Relaxed structures: P-3m1 Mg3Sb2(10-11) on F-43m BAs(110)

2 cells of Mg3Sb2(10-11) on 5 of BAs(110), with [1-210] along [001]; the film is strained by +4.9% and +2.9% in the plane and −3.9% along its normal. The learned potential PET-MAD placed the film on the substrate, for up to three pairs of terminations. DFT then relaxed up to 6 Å on each side of the interface, with the rest of the substrate held and the rest of the film rigid, and the same atoms of each slab alone.

The interface (70 As, 70 B, 42 Mg and 28 Sb atoms), relaxed in r2SCAN+rVV10:
210
Lattice="0 4.7805 0 -16.9015 0 0 0 0 60.48" pbc="T T F"
As -13.525 1.116 7.635
As -10.144 1.116 7.635
As -6.764 1.116 7.635
As -3.384 1.116 7.635
As -0.004 1.116 7.635
B -15.214 2.119 8.162
B -11.834 2.119 8.162
B -8.454 2.119 8.162
B -5.073 2.119 8.162
B -1.693 2.119 8.162
As -15.211 3.611 9.476
As -11.831 3.611 9.476
As -8.451 3.611 9.476
As -5.071 3.611 9.476
As -1.69 3.611 9.476
B -13.522 4.776 9.461
B -10.142 4.776 9.461
B -6.762 4.776 9.461
B -3.381 4.776 9.461
B -0.001 4.776 9.461
As -16.899 1.188 11.162
As -13.519 1.188 11.162
As -10.138 1.188 11.162
As -6.758 1.188 11.162
As -3.378 1.188 11.162
B -15.209 2.383 11.179
B -11.828 2.383 11.179
B -8.448 2.383 11.179
B -5.068 2.383 11.179
B -1.688 2.383 11.179
B -13.521 0 12.855
B -10.141 0 12.855
B -6.761 0 12.855
B -3.38 0 12.855
B 0 0 12.855
As -15.211 3.585 12.855
As -11.831 3.585 12.855
As -8.451 3.585 12.855
As -5.07 3.585 12.855
As -1.69 3.585 12.855
As -13.521 1.195 14.545
As -10.141 1.195 14.545
As -6.761 1.195 14.545
As -3.38 1.195 14.545
As 0 1.195 14.545
B -15.211 2.39 14.545
B -11.831 2.39 14.545
B -8.451 2.39 14.545
B -5.07 2.39 14.545
B -1.69 2.39 14.545
B -13.521 0 16.235
B -10.141 0 16.235
B -6.761 0 16.235
B -3.38 0 16.235
B 0 0 16.235
As -15.211 3.585 16.235
As -11.831 3.585 16.235
As -8.451 3.585 16.235
As -5.07 3.585 16.235
As -1.69 3.585 16.235
As -13.521 1.195 17.925
As -10.141 1.195 17.925
As -6.761 1.195 17.925
As -3.38 1.195 17.925
As 0 1.195 17.925
B -15.211 2.39 17.925
B -11.831 2.39 17.925
B -8.451 2.39 17.925
B -5.07 2.39 17.925
B -1.69 2.39 17.925
B -13.521 0 19.615
B -10.141 0 19.615
B -6.761 0 19.615
B -3.38 0 19.615
B 0 0 19.615
As -15.211 3.585 19.615
As -11.831 3.585 19.615
As -8.451 3.585 19.615
As -5.07 3.585 19.615
As -1.69 3.585 19.615
As -13.521 1.195 21.305
As -10.141 1.195 21.305
As -6.761 1.195 21.305
As -3.38 1.195 21.305
As 0 1.195 21.305
B -15.211 2.39 21.305
B -11.831 2.39 21.305
B -8.451 2.39 21.305
B -5.07 2.39 21.305
B -1.69 2.39 21.305
B -13.521 0 22.995
B -10.141 0 22.995
B -6.761 0 22.995
B -3.38 0 22.995
B 0 0 22.995
As -15.211 3.585 22.995
As -11.831 3.585 22.995
As -8.451 3.585 22.995
As -5.07 3.585 22.995
As -1.69 3.585 22.995
As -13.521 1.195 24.686
As -10.141 1.195 24.686
As -6.761 1.195 24.686
As -3.38 1.195 24.686
As 0 1.195 24.686
B -15.211 2.39 24.686
B -11.831 2.39 24.686
B -8.451 2.39 24.686
B -5.07 2.39 24.686
B -1.69 2.39 24.686
B -13.519 4.758 26.332
B -3.376 4.756 26.344
B -6.777 0 26.394
B 0 0.015 26.385
As -15.218 3.592 26.384
As -11.814 3.588 26.36
As -8.456 3.568 26.397
As -5.084 3.59 26.352
As -1.677 3.594 26.377
B -10.127 4.78 26.395
As -13.506 1.212 27.994
As -3.374 1.243 28.011
B -11.811 2.364 27.993
B -5.085 2.36 27.982
As -10.139 1.175 28.13
As -6.776 1.197 28.111
As -0.003 1.19 28.11
B -15.213 2.358 28.061
B -8.46 2.393 28.11
B -1.678 2.393 28.071
B -3.376 4.564 29.346
B -13.48 4.673 29.486
As -11.869 3.483 29.733
As -5.049 3.526 29.667
As -15.202 3.691 29.691
B -16.897 0.062 29.833
As -8.441 3.547 29.847
As -1.663 3.648 29.78
B -10.182 4.692 29.807
B -6.731 4.726 29.751
Mg -12.857 1.271 31.135
Sb -6.319 0.523 32.029
Mg -16.592 0.831 32.05
Mg -4.811 2.812 32.086
Sb -10.332 0.698 32.16
Sb -14.651 3.069 32.23
Mg -8.349 2.764 32.357
Sb -2.016 2.801 32.505
Mg -11.792 3.202 33.037
Mg -3.285 0.42 33.379
Mg -7.186 0.486 34.688
Mg -15.689 2.904 34.783
Sb -0.166 0.515 35.261
Sb -8.636 2.888 35.274
Mg -10.745 0.6 35.669
Mg -2.256 2.85 35.676
Sb -12.909 2.902 35.82
Sb -4.536 0.492 35.955
Mg -14.398 0.499 36.589
Mg -5.947 2.889 36.589
Mg -0.586 0.518 38.009
Mg -9.037 2.908 38.009
Sb -10.514 0.531 38.56
Sb -2.063 2.921 38.56
Mg -4.243 0.505 38.966
Mg -12.694 2.895 38.966
Sb -14.869 0.485 39.367
Sb -6.419 2.875 39.367
Mg -7.9 0.499 39.917
Mg -16.35 2.889 39.917
Mg -10.989 0.518 41.336
Mg -2.539 2.908 41.336
Sb -4.016 0.531 41.888
Sb -12.466 2.921 41.888
Mg -14.646 0.505 42.293
Mg -6.195 2.895 42.293
Sb -8.371 0.485 42.695
Sb -16.822 2.875 42.695
Mg -1.401 0.499 43.244
Mg -9.852 2.889 43.244
Mg -4.491 0.518 44.663
Mg -12.942 2.908 44.663
Sb -14.419 0.531 45.215
Sb -5.968 2.921 45.215
Mg -8.148 0.505 45.62
Mg -16.599 2.895 45.62
Sb -1.873 0.485 46.022
Sb -10.323 2.875 46.022
Mg -11.804 0.499 46.571
Mg -3.354 2.889 46.571
Mg -14.894 0.518 47.991
Mg -6.444 2.908 47.991
Sb -7.92 0.531 48.542
Sb -16.371 2.921 48.542
Mg -1.593 0.493 49.017
Mg -10.044 2.883 49.017
Sb -12.305 0.509 49.305
Sb -3.854 2.899 49.305
Mg -5.335 0.512 49.953
Mg -13.785 2.902 49.953
Mg -8.425 0.505 51.312
Mg -16.876 2.896 51.312
Sb -1.454 0.509 52.022
Sb -9.905 2.899 52.022
Mg -11.939 0.504 52.074
Mg -3.488 2.894 52.074
Sb -5.704 0.501 52.769
Sb -14.155 2.891 52.769
Mg -15.619 0.502 52.964
Mg -7.168 2.893 52.964

The strained slab of P-3m1 Mg3Sb2(10-11) alone (42 Mg and 28 Sb atoms), relaxed in r2SCAN+rVV10:
70
Lattice="0 4.7805 0 -16.9015 0 0 0 0 34.56" pbc="T T F"
Mg -13.671 0.019 6.542
Mg -5.219 3.429 6.544
Sb -6.578 1.041 6.784
Sb -15.029 2.408 6.781
Sb -2.533 3.473 7.541
Sb -10.986 4.752 7.542
Mg -0.691 1.208 7.593
Mg -9.143 2.234 7.596
Mg -4.026 1.087 8.332
Mg -12.477 2.359 8.328
Mg -7.041 0.489 9.569
Mg -15.49 2.955 9.567
Sb -0.034 0.545 10.27
Sb -8.487 2.904 10.27
Mg -2.324 3.47 10.584
Mg -10.782 4.761 10.586
Sb -4.527 0.557 11.057
Sb -12.976 2.875 11.056
Mg -14.409 0.519 11.598
Mg -5.958 2.909 11.598
Mg -0.598 0.538 13.018
Mg -9.048 2.928 13.018
Sb -10.525 0.551 13.569
Sb -2.075 2.941 13.569
Mg -4.254 0.525 13.975
Mg -12.705 2.915 13.975
Sb -14.881 0.505 14.376
Sb -6.43 2.896 14.376
Mg -7.911 0.519 14.926
Mg -16.362 2.909 14.926
Mg -11.001 0.538 16.345
Mg -2.55 2.928 16.345
Sb -4.027 0.551 16.896
Sb -12.478 2.941 16.896
Mg -14.657 0.525 17.302
Mg -6.207 2.915 17.302
Sb -8.382 0.505 17.704
Sb -16.833 2.896 17.704
Mg -1.413 0.519 18.253
Mg -9.863 2.909 18.253
Mg -4.502 0.538 19.672
Mg -12.953 2.928 19.672
Sb -14.43 0.551 20.224
Sb -5.979 2.941 20.224
Mg -8.159 0.525 20.629
Mg -16.61 2.915 20.629
Sb -1.884 0.505 21.031
Sb -10.335 2.896 21.031
Mg -11.816 0.519 21.58
Mg -3.365 2.909 21.58
Mg -14.905 0.538 23
Mg -6.455 2.928 23
Sb -7.932 0.551 23.551
Sb -16.383 2.941 23.551
Mg -1.604 0.514 24.026
Mg -10.055 2.904 24.026
Sb -12.316 0.529 24.314
Sb -3.865 2.919 24.314
Mg -5.346 0.533 24.961
Mg -13.796 2.923 24.961
Mg -8.437 0.526 26.321
Mg -16.887 2.916 26.321
Sb -1.465 0.529 27.031
Sb -9.916 2.92 27.031
Mg -11.95 0.524 27.083
Mg -3.499 2.915 27.083
Sb -5.716 0.521 27.778
Sb -14.166 2.911 27.778
Mg -15.63 0.523 27.972
Mg -7.179 2.913 27.972
